Relaxed structures from a DFT study of the gas-phase reaction HfCl4 + Si(NH2)(OSiH3)3 → Hf(NHSi(OSiH3)3)Cl3 + HCl; second reactant: a molecular model of an amino group on oxide, surface modeled: silicon oxynitride

They can include metastable forms and fragments. Learned potentials proposed many of the starting structures.

A free molecule (3 Cl, 10 H, 1 Hf, 1 N, 3 O and 4 Si atoms, singlet), relaxed in ωB97X-D3(BJ):
22
pbc="F F F"
Hf 1.497 1.775 -0.491
Cl 0.071 2.918 -1.973
Cl 3.136 0.398 -1.496
Cl 2.773 3.489 0.468
N 0.591 1.151 1.243
H 0.625 1.561 2.163
Si -0.397 -0.122 0.755
O -0.082 -1.589 1.351
Si 1.33 -2.326 1.8
H 1.674 -1.927 3.187
H 2.415 -1.915 0.874
H 1.115 -3.789 1.726
O -1.993 0.093 0.801
Si -3.037 1.189 0.135
H -2.625 2.563 0.512
H -3.019 1.043 -1.341
H -4.388 0.893 0.664
O 0.129 -0.051 -0.841
Si 0.069 -1.123 -2.129
H 1.009 -2.235 -1.867
H 0.43 -0.365 -3.342
H -1.322 -1.63 -2.199

The reactants' complex (4 Cl, 11 H, 1 Hf, 1 N, 3 O and 4 Si atoms, singlet), relaxed in ωB97X-D3(BJ):
24
pbc="F F F"
Hf 1.047 1.998 -1.09
Cl 2.986 0.863 -0.191
Cl 1.293 1.317 -3.334
Cl -1.302 2.574 -1.169
Cl 1.869 4.179 -0.886
N 0.4 1.663 1.168
H 1.211 1.736 1.774
H -0.308 2.34 1.431
Si -0.189 0.034 0.905
O -1.754 -0.071 1.202
Si -3.223 0.002 0.433
H -3.811 1.344 0.625
H -4.082 -1.031 1.058
H -3.031 -0.303 -1.004
O 0.657 -1.031 1.741
Si 1.948 -2.061 1.584
H 3.151 -1.436 2.173
H 2.149 -2.369 0.149
H 1.599 -3.298 2.321
O 0.121 -0.103 -0.716
Si -0.124 -1.331 -1.845
H -1.05 -0.841 -2.88
H -0.741 -2.433 -1.063
H 1.184 -1.741 -2.385
